Relaxed point defects in Nb2Ti3Ga3 (P63/mcm)

Each is one defect in a periodic cell, named by the atoms that it adds and removes. Nearby atoms may have rearranged, and its site needn't be the most stable one. Unless it was free, the lattice is the bulk crystal's, which may come from another functional.

One interstitial He atom (Ga6HeNb4Ti6), relaxed in r2SCAN with the lattice free:
17
Lattice="0.0002 -0.0003 -5.3747 -3.8728 -6.708 -0.0001 -7.7457 0.001 0.0001" pbc="T T T"
Nb -7.875 -4.608 -5.374
Nb -4.002 -2.372 -5.374
He -0.127 -0.141 -5.079
Ga -2.54 -4.312 -4.105
Ga -6.412 -2.67 -4.105
Ga -3.055 -0.136 -4.105
Ti -5.073 -4.99 -3.869
Ti -1.2 -1.99 -3.87
Ti -5.735 -0.136 -3.87
Nb -7.875 -4.608 -2.681
Nb -4.002 -2.373 -2.681
Ti -2.918 -4.966 -1.505
Ti -6.79 -2.015 -1.505
Ti -2.299 -0.137 -1.505
Ga -5.45 -4.337 -1.258
Ga -1.578 -2.645 -1.259
Ga -4.979 -0.136 -1.259
